Relaxed surfaces of Al2SrIr4Si2 (P4/mmm)

Miller indices refer to the conventional cell with roughly a = 4.2 Å, c = 8.1 Å. A slab's termination, or an adsorbate's site, needn't be the most stable one. Unless it was free, the lattice is the bulk crystal's, which may come from another functional.

A (001) slab with OH added as an adsorbate (Al4HIr8OSi4Sr2), relaxed in RPBE with the first 11 atoms held:
20
Lattice="5.9251 0 0 0 5.9251 0 0 0 23.7628" pbc="T T F"
Sr 2.963 0 6.594
Si 0 0 7.765
Si 2.963 2.963 7.765
Ir 1.457 1.506 9.019
Ir 4.468 1.506 9.019
Ir 1.457 4.42 9.019
Ir 4.468 4.42 9.019
Al 0 0 10.631
Al 2.963 0 10.563
Al 2.963 2.963 10.631
Al 0 2.963 10.7
Ir 4.425 1.464 12.237
Ir 4.424 4.46 12.235
Ir 1.494 1.46 12.255
Ir 1.493 4.463 12.254
Si 5.916 5.923 13.415
Si 2.975 2.962 13.524
Sr 0.036 2.962 14.709
O 5.736 5.91 15.206
H 4.767 5.914 15.332

A (001) slab with H2O added as an adsorbate (Al4H2Ir8OSi4Sr2), relaxed in RPBE with the first 11 atoms held:
21
Lattice="5.9251 0 0 0 5.9251 0 0 0 23.7628" pbc="T T F"
Sr 2.963 0 6.594
Si 0 0 7.765
Si 2.963 2.963 7.765
Ir 1.457 1.506 9.019
Ir 4.468 1.506 9.019
Ir 1.457 4.42 9.019
Ir 4.468 4.42 9.019
Al 0 0 10.631
Al 2.963 0 10.563
Al 2.963 2.963 10.631
Al 0 2.963 10.7
Ir 1.507 1.456 12.239
Ir 4.419 1.46 12.247
Ir 1.503 4.468 12.247
Ir 4.424 4.463 12.243
Si 5.923 0.002 13.483
Si 2.959 2.964 13.485
Sr 0.023 2.941 14.748
H 3.6 4.173 15.891
H 4.668 5.271 15.905
O 4.41 4.448 16.382

A (001) slab with H2O added as an adsorbate (Al4H2Ir8OSi4Sr2), relaxed in RPBE with the first 11 atoms held:
21
Lattice="5.9251 0 0 0 5.9251 0 0 0 23.7628" pbc="T T F"
Sr 2.963 0 6.594
Si 0 0 7.765
Si 2.963 2.963 7.765
Ir 1.457 1.506 9.019
Ir 4.468 1.506 9.019
Ir 1.457 4.42 9.019
Ir 4.468 4.42 9.019
Al 0 0 10.631
Al 2.963 0 10.563
Al 2.963 2.963 10.631
Al 0 2.963 10.7
Ir 1.511 1.464 12.239
Ir 4.415 1.467 12.244
Ir 1.512 4.461 12.238
Ir 4.414 4.457 12.248
Si 5.924 0 13.433
Si 2.954 2.961 13.53
Sr 0.02 2.965 14.73
H 3.464 2.61 15.924
O 4.122 2.477 16.679
H 3.985 1.552 16.947
